Relaxed point defects in Ga3BN4 (Cm)

Each is one defect in a periodic cell, named by the atoms that it adds and removes. Nearby atoms may have rearranged, and its site needn't be the most stable one. Unless it was free, the lattice is the bulk crystal's, which may come from another functional.

One Ga vacancy (B10Ga29N40, charge -2, atomic moments summing to 0.7 μB), relaxed in r2SCAN:
79
Lattice="3.1672 -7.6123 4.6932 3.1672 7.6123 4.6932 -4.7874 0 9.3774" pbc="T T T"
N -0.417 -0.001 1.753
Ga 1.289 -3.114 2.817
Ga 1.289 3.113 2.819
N 1.363 -4.651 4.041
N 1.313 -1.612 3.976
N 1.313 1.61 3.977
N 1.364 4.651 4.04
B 0.144 -1.184 4.628
B 0.145 1.182 4.629
Ga 3.088 -1.513 4.67
Ga 3.088 1.511 4.67
N 0.236 -0.001 5.707
N 0.185 -3.587 6.172
N 0.185 3.586 6.173
N -2.742 0 6.441
N 2.878 -4.598 6.532
N 2.779 -1.556 6.528
N 2.779 1.555 6.528
N 2.878 4.597 6.53
Ga 1.829 -6.068 6.928
Ga 1.852 -0.001 6.935
Ga 1.828 6.066 6.927
Ga 1.817 -3.116 6.975
Ga 1.817 3.116 6.975
Ga -1.045 -0.001 7.203
Ga 4.43 -1.529 7.446
Ga 4.429 1.528 7.447
Ga -1.11 -3.187 7.479
Ga -1.109 3.184 7.479
N -1.016 -1.517 8.477
N -1.015 1.515 8.478
N 4.504 -0.001 8.643
N -1.054 -4.656 8.733
N -1.055 4.654 8.733
N 1.868 -6.146 8.872
N 1.864 -3.024 8.945
N 1.817 -0.001 8.896
N 1.865 3.023 8.946
N 1.867 6.145 8.871
B -2.258 -1.16 9.297
Ga -4.76 -0.001 9.348
B -2.258 1.159 9.298
Ga 0.847 -4.571 9.401
Ga 0.757 -1.525 9.369
Ga 0.758 1.524 9.369
Ga 0.846 4.57 9.401
B 3.275 -0.004 9.703
B 3.301 -2.924 9.796
B 3.302 2.929 9.792
N -2.127 -0.001 10.219
N 3.323 -1.382 10.595
N 3.325 1.373 10.599
N -2.226 -3.524 10.817
N -2.226 3.52 10.815
N 0.469 -4.601 11.218
N 0.335 -1.539 11.191
N 0.336 1.537 11.191
N 0.468 4.598 11.218
Ga -0.593 -6.09 11.555
Ga -0.699 -0.001 11.578
Ga -0.592 6.088 11.555
Ga -0.597 -3.117 11.665
Ga -0.597 3.115 11.665
Ga 1.997 -1.524 12.111
Ga 1.998 1.521 12.112
N 2.041 -0.001 13.298
N -0.492 -6.129 13.51
N -0.492 6.128 13.51
N -0.551 -3.013 13.63
N -0.624 -0.001 13.56
N -0.551 3.011 13.63
Ga 3.854 -0.001 13.988
Ga -1.542 -4.572 14.092
Ga -1.542 4.571 14.091
B 0.814 -0.002 14.358
B 0.866 -2.932 14.478
B 0.866 2.929 14.478
N 0.909 -1.393 15.272
N 0.908 1.391 15.272

Ga in place of one N atom (B10Ga31N39, charge +1, atomic moments summing to 0.7 μB), loosely relaxed in r2SCAN:
80
Lattice="3.1672 -7.6123 4.6932 3.1672 7.6123 4.6932 -4.7874 0 9.3774" pbc="T T T"
N -0.38 0.016 1.833
Ga 1.306 -3.078 2.642
Ga 1.298 3.1 2.615
Ga 1.251 -0.007 2.76
N 1.395 -1.593 3.933
N 1.278 1.622 3.901
Ga 3.156 -7.586 4.684
Ga 3.014 1.7 4.686
Ga 3.093 4.626 4.651
B 0.196 -2.024 4.759
B 0.108 2.004 4.769
Ga -1.442 -0.02 4.987
N 0.237 -3.163 5.82
N 0.175 3.175 5.809
N 0.04 0.065 6.185
N -2.904 -0.043 6.3
N 2.809 -4.563 6.464
N 2.808 -1.48 6.487
N 2.72 1.541 6.505
N 2.809 4.575 6.484
Ga 1.783 -6.068 6.907
Ga 1.859 -3.029 6.921
Ga 1.744 0.002 6.938
Ga 1.788 3.082 6.947
Ga 1.808 6.095 6.91
Ga -1.058 -3.056 7.379
Ga 4.469 -1.548 7.359
Ga 4.338 1.552 7.427
Ga -1.126 2.969 7.354
Ga -1.218 -0.026 7.58
N 4.471 -3.036 8.577
N 4.528 -0.005 8.555
N 4.491 3.045 8.585
N -1.043 4.417 8.578
N -1.09 -1.56 8.665
N -1.1 1.508 8.651
N 1.91 -5.941 8.87
N 1.806 -3.016 8.868
N 1.847 -0.011 8.895
N 1.83 3.012 8.886
N 2.002 5.913 8.869
Ga 0.701 -4.531 9.343
Ga 0.741 4.524 9.34
Ga 0.755 -1.504 9.392
Ga 0.77 1.501 9.376
B 3.255 -2.97 9.58
B 3.264 -0.032 9.565
B -2.316 1.579 9.616
B 3.267 2.966 9.604
B -2.305 -1.546 9.701
N 3.378 -1.546 10.471
N 3.357 1.538 10.506
N -2.204 2.919 10.53
N -2.198 -2.992 10.556
N -2.235 -0.072 10.636
N 0.396 -4.58 11.171
N 0.445 1.5 11.209
N 0.5 4.511 11.172
N 0.466 -1.5 11.252
Ga -0.642 -6.064 11.577
Ga -0.583 0.011 11.639
Ga -0.548 3.02 11.614
Ga -0.534 -3.026 11.652
Ga -0.523 5.939 11.734
Ga 2.188 -1.565 12.05
Ga 2.102 1.45 12.124
N 2.083 3.078 13.299
N -0.567 -6.082 13.547
N -0.526 -3.05 13.6
N -0.686 0.223 13.621
N -0.597 3.148 13.554
N -0.546 6.118 13.631
Ga -1.654 -4.554 14.013
Ga -1.544 -1.49 14.067
Ga 2.093 -0.491 14.109
B 0.558 0.672 14.322
B 0.822 3.209 14.324
B 0.912 -3.205 14.367
N 0.794 1.847 15.276
N 1.047 -2.015 15.415
